Relaxed point defects in InP (F-43m)

Each is one defect in a periodic cell, named by the atoms that it adds and removes. Nearby atoms may have rearranged, and its site needn't be the most stable one. Unless it was free, the lattice is the bulk crystal's, which may come from another functional.

Pd in place of one In atom (In26P27Pd, charge +1), loosely relaxed in r2SCAN+rVV10:
54
Lattice="-8.8286 0 8.8286 0 8.8286 8.8286 -8.8286 8.8286 0" pbc="T T T"
In -2.937 0.053 2.944
In -2.921 5.803 2.923
In -8.819 5.975 2.924
In -8.801 11.688 2.942
In -5.815 8.789 3.016
P -4.413 4.372 4.416
P -7.328 7.334 4.465
P -10.284 10.273 4.458
In -2.998 8.803 5.826
In -5.89 0.053 5.887
In -5.904 5.805 5.909
In -11.762 5.874 5.896
In -8.81 8.805 5.925
In -11.753 11.792 5.905
In -5.895 11.788 5.903
P -4.456 7.338 7.332
P -7.375 4.307 7.379
P -10.282 7.316 7.377
P -13.203 10.271 7.371
P -7.362 10.308 7.369
P -10.289 13.279 7.366
Pd -8.824 0.132 8.832
In -8.827 5.822 8.831
In -14.742 5.975 8.844
In -2.913 5.978 8.811
In -11.736 8.804 8.846
In -5.917 8.805 8.817
In -2.935 11.688 8.804
In -8.827 11.799 8.83
In -14.722 11.684 8.851
P -10.168 16.372 10.181
P -10.276 4.306 10.285
P -13.195 7.333 10.329
P -7.372 7.316 10.285
P -16.193 10.035 10.3
P -10.291 10.309 10.293
P -4.448 10.273 10.291
P -13.232 13.249 10.283
P -7.367 13.281 10.295
In -8.843 8.805 11.736
In -5.906 11.795 11.75
In -5.891 5.879 11.765
In -11.759 11.789 11.758
P -10.326 7.336 13.199
P -13.239 10.339 13.246
P -7.368 10.274 13.204
P -10.286 13.249 13.23
P -13.24 16.167 13.247
P -16.195 13.249 13.258
In -8.842 5.976 14.737
In -8.856 11.691 14.715
P -10.278 10.052 16.199
P -13.252 13.249 16.205
P -16.309 16.371 16.313

Pd in place of one In atom (In26P27Pd, charge -3), loosely relaxed in r2SCAN+rVV10:
54
Lattice="-8.8286 0 8.8286 0 8.8286 8.8286 -8.8286 8.8286 0" pbc="T T T"
P -4.415 4.433 4.414
P -7.363 7.362 4.383
P -10.311 10.307 4.404
In -2.93 2.969 5.897
In -5.9 5.916 5.893
In -8.83 8.833 5.863
P -13.25 10.307 7.346
P -7.351 4.39 7.351
P -10.299 7.349 7.356
P -4.388 7.359 7.362
P -7.355 10.303 7.355
P -10.293 13.285 7.364
In -8.828 5.856 8.828
In -11.792 8.832 8.827
In -5.865 8.833 8.828
In -8.829 11.801 8.828
Pd -8.823 17.613 8.834
In -14.774 11.707 8.901
In -11.721 14.776 8.915
P -16.332 10.168 10.151
P -10.212 16.314 10.207
P -10.305 4.391 10.307
P -13.27 7.362 10.295
P -7.356 7.35 10.302
P -10.301 10.302 10.304
P -4.406 10.307 10.311
P -13.251 13.229 10.289
P -7.364 13.286 10.292
In -14.787 8.926 11.697
In -17.583 11.706 11.71
In -8.92 14.78 11.714
In -11.739 17.599 11.736
In -11.762 5.916 11.76
In -8.828 8.833 11.795
In -11.793 11.783 11.8
In -5.901 11.797 11.757
In -14.71 14.688 11.778
P -13.24 10.262 13.245
P -16.2 13.23 13.236
P -13.24 16.165 13.244
P -10.296 7.36 13.273
P -7.344 10.307 13.255
P -10.278 13.227 13.255
In -14.688 11.783 14.69
In -11.775 14.683 14.708
In -14.746 17.599 14.747
In -11.697 8.926 14.792
In -8.906 11.699 14.782
In -17.57 14.779 14.768
P -13.231 13.227 16.205
P -10.142 10.153 16.347
P -16.274 16.314 16.276
In -11.706 11.701 17.581
In -14.767 14.778 17.568

Pd in place of one In atom (In26P27Pd, charge -2, atomic moments summing to 0.7 μB), loosely relaxed in r2SCAN+rVV10:
54
Lattice="-8.8286 0 8.8286 0 8.8286 8.8286 -8.8286 8.8286 0" pbc="T T T"
P -4.417 4.409 4.412
P -7.354 7.354 4.391
P -10.286 10.305 4.392
In -5.887 5.905 5.887
In -8.821 8.829 5.866
In -11.783 11.751 5.88
P -10.308 13.222 7.348
P -7.354 4.41 7.354
P -10.302 7.364 7.358
P -4.383 7.353 7.354
P -13.275 10.301 7.37
P -7.344 10.297 7.351
In -8.829 5.881 8.828
Pd -17.646 8.827 8.836
In -11.799 8.828 8.834
In -5.859 8.827 8.822
In -8.83 11.771 8.827
In -14.771 11.75 8.899
In -11.718 14.743 8.864
P -16.301 10.203 10.197
P -10.152 16.248 10.162
P -10.302 4.411 10.305
P -13.277 7.356 10.301
P -7.354 7.364 10.301
P -10.312 10.297 10.307
P -4.382 10.301 10.288
P -7.351 13.225 10.306
P -13.24 13.253 10.299
In -14.773 8.911 11.72
In -17.588 11.755 11.723
In -8.865 14.74 11.727
In -11.686 17.625 11.693
In -11.777 5.907 11.765
In -8.838 8.829 11.791
In -11.791 11.783 11.794
In -5.881 11.751 11.772
In -14.7 14.725 11.782
P -13.238 10.276 13.248
P -16.18 13.254 13.244
P -10.296 13.252 13.247
P -13.241 16.225 13.244
P -10.304 7.351 13.264
P -7.371 10.303 13.266
In -14.689 11.784 14.697
In -11.784 14.72 14.704
In -11.707 8.91 14.772
In -8.9 11.746 14.769
In -17.625 14.737 14.754
In -14.801 17.624 14.791
P -13.238 13.251 16.195
P -10.172 10.188 16.304
P -16.336 16.244 16.319
In -11.708 11.743 17.586
In -14.769 14.743 17.616

Pd in place of one In atom (In26P27Pd, atomic moments summing to 0.6 μB), loosely relaxed in r2SCAN+rVV10:
54
Lattice="-8.8286 0 8.8286 0 8.8286 8.8286 -8.8286 8.8286 0" pbc="T T T"
In -2.886 0.031 2.893
In -5.88 2.939 2.942
In -8.816 5.928 2.924
In -2.936 5.86 2.933
P -4.411 4.392 4.418
P -7.336 7.346 4.433
P -10.277 10.292 4.423
In -5.946 0.034 5.934
In -11.78 5.903 5.883
In -5.888 5.86 5.9
In -8.813 8.819 5.897
In -11.773 11.768 5.89
P -4.414 7.354 7.341
P -7.37 4.372 7.363
P -10.295 7.348 7.365
P -13.244 10.29 7.379
P -7.349 10.304 7.358
P -10.299 13.235 7.357
Pd -8.829 0.066 8.83
In -14.751 5.937 8.84
In -8.829 5.869 8.828
In -2.899 5.943 8.818
In -11.768 8.818 8.842
In -5.885 8.82 8.818
In -8.825 11.776 8.831
In -14.752 11.734 8.864
P -10.131 16.286 10.168
P -10.291 4.372 10.29
P -7.362 7.35 10.292
P -13.235 7.35 10.319
P -16.248 10.13 10.256
P -10.303 10.304 10.301
P -4.408 10.293 10.28
P -7.352 13.235 10.307
P -13.237 13.261 10.289
In -17.62 11.742 11.75
In -5.881 5.901 11.771
In -8.84 8.821 11.762
In -14.707 8.851 11.788
In -11.775 11.79 11.768
P -10.317 7.352 13.23
P -13.243 10.32 13.24
P -7.379 10.297 13.238
P -10.305 13.267 13.232
P -13.245 16.219 13.243
P -16.186 13.263 13.251
In -8.842 5.936 14.741
In -11.774 8.865 14.701
In -8.883 11.746 14.73
In -14.711 11.79 14.714
P -10.235 10.146 16.232
P -13.253 13.265 16.191
P -16.338 16.287 16.335
In -11.741 11.739 17.605

Ni in place of one In atom (In26NiP27, charge -1, atomic moments summing to 1.6 μB), relaxed in r2SCAN+rVV10:
54
Lattice="-8.8286 0 8.8286 0 8.8286 8.8286 -8.8286 8.8286 0" pbc="T T T"
In -5.889 2.946 2.941
P -4.411 4.411 4.416
P -7.346 7.347 4.414
P -10.297 10.294 4.413
In -5.895 5.876 5.897
In -8.822 8.825 5.882
In -11.767 11.777 5.89
P -4.408 7.351 7.349
P -7.361 4.372 7.36
P -10.295 7.344 7.36
P -13.242 10.295 7.362
P -7.357 10.302 7.36
P -10.301 13.257 7.355
Ni -8.836 0.086 8.823
In -8.829 5.86 8.828
In -11.774 8.823 8.835
In -5.881 8.825 8.824
In -8.826 11.794 8.83
In -14.757 11.711 8.867
In -11.714 14.786 8.856
P -16.287 10.126 10.199
P -10.14 16.344 10.15
P -10.296 4.372 10.297
P -13.243 7.348 10.312
P -7.36 7.345 10.297
P -10.297 10.303 10.299
P -4.409 10.296 10.298
P -13.236 13.247 10.282
P -7.35 13.256 10.308
In -17.617 11.711 11.731
In -8.858 14.782 11.719
In -11.718 17.642 11.718
In -11.758 5.878 11.762
In -8.834 8.826 11.775
In -14.733 8.86 11.753
In -11.777 11.789 11.776
In -14.706 14.707 11.777
P -13.245 10.301 13.242
P -7.359 10.294 13.249
P -16.201 13.248 13.248
P -10.284 13.251 13.235
P -13.243 16.198 13.244
P -10.306 7.351 13.25
In -11.754 8.866 14.731
In -8.875 11.717 14.748
In -14.71 11.789 14.709
In -11.78 14.707 14.706
In -17.625 14.786 14.773
In -14.767 17.643 14.77
P -13.251 13.25 16.203
P -10.203 10.142 16.282
P -16.334 16.344 16.349
In -11.736 11.718 17.613
In -14.767 14.782 17.63

Ni in place of one In atom (In26NiP27, charge +1, atomic moments summing to 1.5 μB), relaxed in r2SCAN+rVV10:
54
Lattice="-8.8286 0 8.8286 0 8.8286 8.8286 -8.8286 8.8286 0" pbc="T T T"
In -2.913 0.021 2.912
In -5.888 2.959 2.942
In -8.837 5.927 2.911
P -4.415 4.409 4.414
P -7.356 7.359 4.401
P -10.293 10.293 4.414
In -5.917 0.021 5.915
In -8.832 2.914 5.933
In -2.944 2.959 5.883
In -11.768 5.886 5.89
In -5.88 5.908 5.876
In -8.822 8.83 5.888
P -7.354 4.414 7.355
P -10.298 7.355 7.358
P -4.404 7.359 7.355
P -13.243 10.292 7.363
P -7.355 10.297 7.358
P -10.297 13.241 7.36
In -11.724 2.914 8.829
In -5.929 2.919 8.826
In -14.747 5.927 8.823
In -8.829 5.895 8.829
In -2.912 5.928 8.83
In -11.77 8.829 8.834
In -5.888 8.83 8.823
In -8.829 11.774 8.829
Ni -8.822 17.612 8.834
P -16.355 10.144 10.128
P -10.168 16.315 10.165
P -10.301 4.414 10.304
P -13.255 7.359 10.302
P -7.357 7.354 10.301
P -10.301 10.297 10.301
P -4.412 10.293 10.295
P -13.245 13.232 10.295
P -7.36 13.243 10.298
In -8.827 2.919 11.728
In -14.763 8.868 11.723
In -11.78 5.908 11.778
In -5.887 5.889 11.769
In -8.835 8.83 11.769
In -11.775 11.776 11.777
P -13.24 10.285 13.245
P -7.363 10.293 13.245
P -16.19 13.231 13.24
P -10.291 13.23 13.249
P -13.24 16.181 13.245
P -10.301 7.358 13.255
In -8.824 5.927 14.744
In -14.708 11.776 14.711
In -11.719 8.867 14.766
P -13.236 13.23 16.196
P -16.319 16.314 16.319
P -10.121 10.133 16.366

Ni in place of one In atom (In26NiP27, charge -3), loosely relaxed in r2SCAN+rVV10:
54
Lattice="-8.8286 0 8.8286 0 8.8286 8.8286 -8.8286 8.8286 0" pbc="T T T"
In -5.893 2.984 2.938
P -4.406 4.45 4.42
P -7.359 7.372 4.389
P -10.307 10.317 4.41
In -2.927 2.982 5.903
In -5.888 5.936 5.9
In -8.827 8.841 5.869
P -7.339 4.405 7.358
P -10.294 7.353 7.361
P -4.378 7.373 7.375
P -13.244 10.317 7.355
P -7.349 10.309 7.36
P -10.285 13.293 7.372
In -8.821 5.865 8.835
In -11.783 8.841 8.831
In -5.86 8.843 8.84
In -8.821 11.808 8.835
Ni -8.812 17.595 8.844
In -14.799 11.687 8.908
In -11.693 14.805 8.926
P -16.419 10.085 10.065
P -10.127 16.402 10.137
P -10.3 4.406 10.318
P -13.266 7.373 10.298
P -7.348 7.356 10.311
P -10.292 10.31 10.31
P -4.398 10.319 10.319
P -13.244 13.23 10.285
P -7.358 13.296 10.298
In -14.807 8.938 11.678
In -17.58 11.686 11.686
In -8.919 14.806 11.704
In -11.711 17.608 11.719
In -11.755 5.937 11.77
In -8.815 8.844 11.802
In -11.788 11.788 11.808
In -14.701 14.688 11.784
P -16.203 13.23 13.239
P -13.236 16.179 13.249
P -10.279 7.373 13.283
P -13.232 10.258 13.255
P -7.335 10.319 13.265
P -10.263 13.227 13.266
In -14.68 11.788 14.695
In -11.773 14.685 14.712
In -11.658 8.938 14.829
In -8.893 11.683 14.822
In -17.556 14.806 14.796
In -14.761 17.608 14.779
P -13.221 13.227 16.221
P -10.041 10.074 16.449
P -16.344 16.403 16.361
In -11.667 11.684 17.594
In -14.779 14.806 17.569

Ni in place of one In atom (In26NiP27, charge -2, atomic moments summing to 0.8 μB), relaxed in r2SCAN+rVV10:
54
Lattice="-8.8286 0 8.8286 0 8.8286 8.8286 -8.8286 8.8286 0" pbc="T T T"
P -4.411 4.411 4.409
P -7.353 7.348 4.382
P -10.287 10.301 4.387
In -5.888 5.902 5.882
In -8.819 8.825 5.859
In -11.771 11.76 5.88
P -4.382 7.347 7.349
P -7.346 10.292 7.35
P -10.301 13.238 7.347
P -7.351 4.398 7.351
P -10.297 7.353 7.35
P -13.262 10.298 7.361
In -8.825 5.873 8.826
Ni -17.64 8.836 8.836
In -11.79 8.823 8.83
In -5.857 8.824 8.819
In -8.825 11.781 8.824
In -14.781 11.722 8.886
In -11.702 14.766 8.872
P -16.349 10.14 10.132
P -10.113 16.32 10.111
P -10.298 4.398 10.3
P -13.27 7.351 10.298
P -7.347 7.354 10.301
P -10.3 10.292 10.302
P -4.385 10.299 10.29
P -13.236 13.239 10.286
P -7.347 13.241 10.3
In -14.783 8.903 11.699
In -17.588 11.724 11.699
In -8.88 14.765 11.7
In -11.681 17.617 11.682
In -11.767 5.903 11.76
In -8.83 8.824 11.791
In -11.785 11.779 11.79
In -5.884 11.761 11.766
In -14.692 14.708 11.783
P -13.233 10.264 13.243
P -16.186 13.24 13.241
P -10.281 13.238 13.245
P -13.235 16.216 13.241
P -10.299 7.346 13.266
P -7.359 10.299 13.263
In -14.686 11.777 14.694
In -11.782 14.703 14.697
In -11.689 8.901 14.785
In -8.891 11.714 14.786
In -17.604 14.764 14.772
In -14.796 17.615 14.794
P -13.232 13.236 16.2
P -10.11 10.116 16.364
P -16.368 16.319 16.361
In -11.687 11.711 17.587
In -14.777 14.767 17.598

Ni in place of one In atom (In26NiP27, atomic moments summing to 0.9 μB), loosely relaxed in r2SCAN+rVV10:
54
Lattice="-8.8286 0 8.8286 0 8.8286 8.8286 -8.8286 8.8286 0" pbc="T T T"
In -2.876 0.012 2.88
In -5.884 2.939 2.943
In -8.836 5.95 2.893
P -4.412 4.397 4.416
P -7.341 7.345 4.418
P -10.284 10.289 4.414
In -5.951 0.011 5.949
In -5.888 5.875 5.896
In -8.815 8.82 5.888
In -11.773 11.77 5.887
P -4.406 7.352 7.346
P -7.364 4.373 7.362
P -10.295 7.346 7.363
P -13.248 10.287 7.374
P -7.351 10.301 7.355
P -10.301 13.236 7.355
Ni -8.835 0.079 8.821
In -8.828 5.869 8.829
In -14.77 5.95 8.823
In -2.88 5.957 8.835
In -11.771 8.82 8.842
In -5.885 8.822 8.818
In -8.826 11.779 8.831
In -14.76 11.724 8.866
P -10.103 16.339 10.123
P -16.305 10.097 10.188
P -10.293 4.373 10.295
P -13.245 7.347 10.315
P -7.36 7.348 10.297
P -10.304 10.302 10.305
P -4.404 10.288 10.285
P -7.351 13.236 10.309
P -13.235 13.255 10.286
In -17.619 11.726 11.731
In -11.765 5.876 11.765
In -8.84 8.823 11.77
In -14.734 8.863 11.757
In -11.778 11.793 11.775
In -14.707 14.722 11.776
P -10.31 7.348 13.246
P -13.245 10.304 13.241
P -7.371 10.29 13.25
P -10.29 13.259 13.232
P -13.242 16.209 13.243
P -16.197 13.255 13.251
In -11.753 8.87 14.727
In -8.876 11.734 14.747
In -14.709 11.792 14.71
In -11.779 14.722 14.708
In -8.82 5.953 14.77
P -13.252 13.258 16.199
P -10.186 10.117 16.293
P -16.366 16.337 16.376
In -11.732 11.732 17.612

Sr in place of one In atom (In26P27Sr, charge -1), loosely relaxed in r2SCAN+rVV10:
54
Lattice="-8.8286 0 8.8286 0 8.8286 8.8286 -8.8286 8.8286 0" pbc="T T T"
In -3.008 0.041 2.983
In -8.824 5.819 3.018
P -4.419 4.431 4.392
P -7.351 7.375 4.393
P -10.295 10.326 4.394
In -2.948 2.964 5.867
In -5.9 5.897 5.872
In -8.836 8.846 5.864
P -7.359 4.408 7.341
P -10.305 7.365 7.338
P -4.419 7.369 7.329
P -13.252 10.317 7.335
P -7.353 10.317 7.333
P -10.294 13.264 7.327
In -5.932 2.912 8.832
In -3.028 5.828 8.795
In -8.832 5.89 8.807
In -5.889 8.84 8.812
In -11.783 8.85 8.805
In -8.83 11.797 8.808
Sr -8.961 17.306 9.014
P -10.306 4.42 10.284
P -13.255 7.371 10.281
P -7.356 7.358 10.285
P -10.299 10.312 10.28
P -4.421 10.323 10.275
P -16.162 10.352 10.341
P -13.291 13.187 10.261
P -7.351 13.27 10.272
P -10.66 15.833 10.641
In -8.802 2.968 11.746
In -11.772 5.912 11.742
In -5.858 5.896 11.747
In -5.898 11.791 11.749
In -8.826 8.844 11.758
In -14.706 8.89 11.757
In -11.772 11.801 11.755
P -10.303 7.366 13.228
P -13.227 10.307 13.231
P -7.357 10.312 13.232
P -16.173 13.24 13.201
P -10.283 13.179 13.29
P -13.273 16.216 13.255
In -8.798 5.879 14.649
In -5.897 8.836 14.703
In -11.759 8.88 14.703
In -14.703 11.792 14.685
In -11.77 14.727 14.672
In -8.853 11.726 14.753
P -16.064 16.062 16.039
P -10.323 10.311 16.175
P -13.208 13.229 16.16
In -11.753 11.773 17.607
In -14.668 14.703 17.597

Sr in place of one In atom (In26P27Sr, charge +1), loosely relaxed in r2SCAN+rVV10:
54
Lattice="-8.8286 0 8.8286 0 8.8286 8.8286 -8.8286 8.8286 0" pbc="T T T"
In -5.994 3.234 2.872
In -3.002 0.659 2.97
In -8.968 5.827 3.262
P -4.418 4.539 4.397
P -7.396 7.41 4.447
P -10.227 10.53 4.553
In -5.585 0.111 5.573
In -5.924 5.923 5.904
In -8.859 8.864 5.925
In -2.892 3.237 5.972
P -7.349 4.353 7.338
P -10.289 7.319 7.335
P -13.119 10.342 7.257
P -4.466 7.412 7.378
P -7.41 10.386 7.379
P -10.249 13.574 7.485
In -14.587 5.984 8.692
In -14.861 11.521 8.747
In -8.823 5.832 8.801
In -11.73 8.843 8.783
In -5.958 8.864 8.826
In -8.861 11.893 8.838
In -3.28 5.832 8.953
Sr -9.04 16.512 9.027
P -16.402 10.079 10.153
P -4.582 10.53 10.197
P -7.503 13.571 10.23
P -10.304 4.41 10.289
P -7.353 7.318 10.27
P -13.218 7.417 10.27
P -10.267 10.321 10.256
P -13.383 12.96 10.267
P -11.175 15.917 11.163
In -8.75 2.922 11.655
In -5.918 5.757 11.663
In -11.745 5.956 11.729
In -8.797 8.842 11.715
In -14.778 8.885 11.703
In -11.792 11.673 11.783
P -12.818 15.917 12.802
P -7.269 10.339 13.108
P -10.286 7.419 13.203
P -16.168 13.189 13.201
P -13.268 10.22 13.259
P -10.276 12.96 13.374
In -8.707 5.987 14.569
In -14.708 11.744 14.686
In -11.684 14.583 14.729
In -11.715 8.885 14.77
In -8.758 11.521 14.849
P -15.828 16.239 15.812
P -13.218 13.185 16.15
P -10.162 10.078 16.395
In -11.671 11.749 17.561

Sr in place of one In atom (In26P27Sr, atomic moments summing to 0.5 μB), loosely relaxed in r2SCAN+rVV10:
54
Lattice="-8.8286 0 8.8286 0 8.8286 8.8286 -8.8286 8.8286 0" pbc="T T T"
In -5.919 3.086 2.903
In -3.03 0.204 3.01
In -8.882 5.812 3.133
P -4.418 4.498 4.398
P -7.381 7.396 4.417
P -10.295 10.396 4.448
In -5.789 0.166 5.77
In -2.921 3.089 5.899
In -11.769 5.89 5.881
In -5.911 5.931 5.887
In -8.854 8.869 5.889
P -7.365 4.416 7.345
P -10.303 7.371 7.345
P -13.2 10.384 7.339
P -4.443 7.396 7.359
P -7.379 10.351 7.356
P -10.27 13.406 7.382
In -5.999 2.857 8.828
In -14.566 5.867 8.752
In -8.833 5.89 8.811
In -11.763 8.87 8.796
In -5.916 8.87 8.829
In -8.841 11.846 8.815
In -3.145 5.826 8.86
Sr -8.877 16.75 8.905
P -16.309 10.169 10.19
P -10.303 4.426 10.285
P -13.232 7.399 10.27
P -7.365 7.369 10.283
P -10.294 10.347 10.273
P -4.471 10.391 10.276
P -13.36 13.126 10.306
P -7.402 13.4 10.252
P -10.798 15.851 10.784
In -8.804 2.897 11.668
In -11.758 5.939 11.737
In -5.898 5.895 11.748
In -14.752 8.894 11.723
In -8.818 8.87 11.738
In -11.795 11.764 11.776
P -10.288 7.4 13.21
P -13.249 10.27 13.24
P -7.358 10.379 13.182
P -16.171 13.168 13.151
P -13.233 16.186 13.218
P -10.323 13.116 13.352
In -8.77 5.876 14.55
In -11.737 8.888 14.741
In -14.706 11.774 14.687
In -8.847 11.672 14.818
P -15.814 15.996 15.799
P -13.163 13.158 16.158
P -10.198 10.146 16.308
In -11.681 11.712 17.617

Co in place of one In atom (CoIn26P27, atomic moments summing to 1.9 μB), relaxed in r2SCAN+rVV10:
54
Lattice="-8.8286 0 8.8286 0 8.8286 8.8286 -8.8286 8.8286 0" pbc="T T T"
In -2.889 0.007 2.89
In -5.883 2.94 2.945
P -4.415 4.409 4.413
P -7.351 7.355 4.396
P -10.289 10.298 4.402
In -5.94 0.006 5.938
In -8.856 2.917 5.939
In -2.949 2.941 5.88
In -5.883 5.907 5.881
In -8.821 8.828 5.876
P -7.353 4.412 7.353
P -10.3 7.359 7.357
P -4.395 7.357 7.351
P -13.258 10.296 7.369
P -7.352 10.295 7.354
P -10.303 13.23 7.353
In -11.716 2.916 8.803
In -8.828 5.89 8.829
In -11.782 8.827 8.835
In -5.877 8.827 8.822
In -8.829 11.771 8.828
In -11.731 14.752 8.836
Co -8.823 17.628 8.834
In -5.937 2.92 8.853
P -16.33 10.16 10.157
P -10.155 16.287 10.158
P -10.302 4.413 10.306
P -13.263 7.357 10.306
P -7.355 7.357 10.303
P -10.304 10.295 10.304
P -4.399 10.297 10.289
P -13.242 13.242 10.293
P -7.353 13.232 10.305
In -8.802 2.92 11.721
In -14.763 8.883 11.725
In -8.843 14.747 11.735
In -11.778 5.906 11.773
In -8.836 8.829 11.78
In -11.779 11.781 11.78
In -14.708 14.721 11.776
P -13.24 10.288 13.246
P -16.191 13.241 13.242
P -10.292 13.24 13.247
P -13.241 16.206 13.244
P -10.304 7.354 13.259
P -7.367 10.298 13.257
In -14.705 11.781 14.707
In -11.777 14.721 14.71
In -11.717 8.881 14.764
In -17.647 14.749 14.751
P -13.238 13.24 16.196
P -10.147 10.154 16.336
P -16.33 16.287 16.329
In -14.754 14.749 17.645

Co in place of one In atom (CoIn26P27, charge +2), loosely relaxed in r2SCAN+rVV10:
54
Lattice="-8.8286 0 8.8286 0 8.8286 8.8286 -8.8286 8.8286 0" pbc="T T T"
In -2.909 2.912 0.044
In -5.909 5.929 0.02
In -2.936 0.039 2.936
In -0.039 2.913 2.912
In -5.888 2.978 2.941
In -8.813 5.927 2.92
In -5.927 8.825 2.902
In -2.955 5.9 2.953
P -4.412 4.418 4.415
P -7.366 7.37 4.421
P -10.296 10.289 4.435
In -5.893 0.038 5.891
In -8.79 2.911 5.918
In -2.943 2.976 5.886
In -11.763 5.876 5.896
In -5.876 5.9 5.871
In -8.828 8.829 5.911
In -2.904 8.823 5.926
In -5.889 11.77 5.891
P -7.358 4.424 7.36
P -10.298 7.347 7.358
P -4.423 7.369 7.367
P -13.223 10.288 7.36
P -7.357 10.303 7.359
P -10.284 13.248 7.372
In -5.917 2.914 8.785
In -8.826 5.904 8.828
In -2.922 5.928 8.806
In -11.745 8.829 8.827
In -5.911 8.831 8.83
In -8.829 11.759 8.83
Co -8.823 17.592 8.832
P -16.423 10.088 10.061
P -10.132 16.396 10.131
P -10.293 4.425 10.299
P -7.356 7.348 10.301
P -13.234 7.371 10.292
P -10.3 10.301 10.301
P -4.433 10.289 10.3
P -13.247 13.228 10.294
P -7.371 13.249 10.285
In -8.827 8.83 11.746
In -5.894 5.88 11.764
In -11.768 11.771 11.768
P -10.29 7.37 13.236
P -13.241 10.3 13.244
P -7.357 10.289 13.225
P -16.191 13.227 13.241
P -10.293 13.226 13.25
P -13.239 16.162 13.244
In -8.849 5.928 14.734
P -13.236 13.226 16.196
P -10.057 10.079 16.43
P -16.355 16.397 16.353

Co in place of one In atom (CoIn26P27, charge -2, atomic moments summing to 1.8 μB), relaxed in r2SCAN+rVV10:
54
Lattice="-8.8286 0 8.8286 0 8.8286 8.8286 -8.8286 8.8286 0" pbc="T T T"
P -4.413 4.409 4.416
P -7.357 7.348 4.394
P -10.301 10.293 4.4
In -5.894 5.895 5.891
In -8.823 8.828 5.87
In -11.761 11.772 5.893
P -7.352 4.383 7.352
P -10.297 7.343 7.356
P -4.393 7.348 7.357
P -13.254 10.297 7.357
P -7.353 10.302 7.36
P -10.302 13.264 7.357
Co -8.838 0.08 8.821
In -8.829 5.856 8.828
In -11.786 8.824 8.831
In -5.87 8.826 8.826
In -8.827 11.801 8.831
In -14.768 11.708 8.883
In -11.7 14.79 8.892
P -10.126 16.357 10.13
P -16.313 10.143 10.172
P -10.302 4.382 10.307
P -13.261 7.349 10.305
P -7.357 7.343 10.302
P -10.3 10.299 10.3
P -4.4 10.296 10.303
P -13.239 13.239 10.283
P -7.35 13.265 10.304
In -14.761 8.888 11.726
In -17.601 11.708 11.72
In -8.895 14.788 11.701
In -11.702 17.602 11.699
In -11.764 5.894 11.765
In -8.832 8.828 11.788
In -11.782 11.787 11.787
In -5.896 11.771 11.764
In -14.699 14.699 11.784
P -13.241 10.283 13.243
P -16.201 13.242 13.245
P -10.283 13.244 13.245
P -13.241 16.2 13.244
P -10.298 7.347 13.265
P -7.352 10.292 13.262
In -14.7 11.786 14.7
In -11.788 14.697 14.704
In -11.728 8.883 14.756
In -8.883 11.713 14.761
In -17.591 14.791 14.789
In -14.782 17.601 14.789
P -13.246 13.238 16.206
P -10.18 10.154 16.304
P -16.354 16.358 16.364
In -11.723 11.712 17.604
In -14.781 14.79 17.594

Co in place of one In atom (CoIn26P27, charge -4), loosely relaxed in r2SCAN+rVV10:
54
Lattice="-8.8286 0 8.8286 0 8.8286 8.8286 -8.8286 8.8286 0" pbc="T T T"
In -5.899 2.996 2.931
P -4.409 4.459 4.42
P -7.361 7.379 4.383
P -10.31 10.321 4.411
In -2.92 2.996 5.906
In -5.898 5.941 5.905
In -8.828 8.844 5.867
P -13.24 10.322 7.348
P -7.337 4.39 7.357
P -10.291 7.35 7.365
P -4.375 7.377 7.376
P -7.349 10.319 7.361
P -10.284 13.314 7.373
In -8.82 5.847 8.836
In -11.785 8.844 8.831
In -5.858 8.846 8.839
In -8.823 11.823 8.835
Co -8.813 17.56 8.843
In -14.809 11.66 8.933
In -11.685 14.821 8.946
P -16.463 10.023 10.016
P -10.11 16.448 10.122
P -10.3 4.389 10.318
P -13.268 7.378 10.295
P -7.35 7.353 10.31
P -10.294 10.318 10.313
P -4.4 10.321 10.325
P -13.249 13.231 10.279
P -7.361 13.315 10.296
In -14.819 8.965 11.662
In -17.552 11.657 11.67
In -8.939 14.823 11.695
In -11.716 17.599 11.727
In -11.748 5.94 11.762
In -8.817 8.846 11.806
In -11.795 11.801 11.817
In -14.705 14.676 11.783
P -16.21 13.23 13.234
P -10.282 7.378 13.287
P -13.234 10.262 13.252
P -7.33 10.321 13.263
P -10.254 13.226 13.271
P -13.234 16.156 13.252
In -14.673 11.8 14.688
In -11.768 14.668 14.719
In -11.65 8.967 14.84
In -8.918 11.654 14.838
In -17.536 14.823 14.803
In -14.754 17.601 14.773
P -13.217 13.224 16.231
P -16.36 16.45 16.378
P -9.994 10.009 16.493
In -14.788 14.822 17.549
In -11.651 11.653 17.567

Co in place of one In atom (CoIn26P27, charge -3, atomic moments summing to 1 μB), relaxed in r2SCAN+rVV10:
54
Lattice="-8.8286 0 8.8286 0 8.8286 8.8286 -8.8286 8.8286 0" pbc="T T T"
In -5.891 2.957 2.939
P -4.408 4.427 4.421
P -7.355 7.354 4.388
P -10.29 10.317 4.398
In -5.89 5.914 5.901
In -8.818 8.837 5.862
In -11.758 11.785 5.9
P -7.348 4.396 7.365
P -10.295 7.363 7.362
P -4.373 7.353 7.367
P -13.259 10.316 7.368
P -7.343 10.302 7.36
P -10.291 13.272 7.365
Co -8.815 0.032 8.839
In -8.821 5.876 8.837
In -11.795 8.837 8.84
In -5.846 8.836 8.832
In -8.822 11.799 8.835
In -14.793 11.71 8.923
In -11.679 14.796 8.921
P -16.379 10.095 10.107
P -10.086 16.395 10.099
P -10.291 4.396 10.311
P -13.269 7.355 10.305
P -7.344 7.364 10.312
P -10.297 10.304 10.314
P -4.381 10.317 10.306
P -13.238 13.246 10.296
P -7.353 13.275 10.304
In -14.788 8.922 11.7
In -17.561 11.71 11.694
In -8.913 14.797 11.692
In -11.678 17.613 11.693
In -11.756 5.914 11.768
In -8.826 8.836 11.81
In -11.79 11.79 11.807
In -14.69 14.707 11.794
P -16.187 13.245 13.246
P -10.288 7.352 13.284
P -13.234 10.27 13.254
P -7.353 10.317 13.276
P -10.277 13.242 13.257
P -13.233 16.22 13.252
In -14.679 11.791 14.698
In -11.779 14.701 14.706
In -11.68 8.922 14.802
In -8.913 11.706 14.813
In -17.562 14.794 14.805
In -14.793 17.613 14.806
P -13.228 13.242 16.211
P -10.082 10.083 16.404
P -16.386 16.392 16.399
In -11.671 11.706 17.576
In -14.792 14.797 17.576
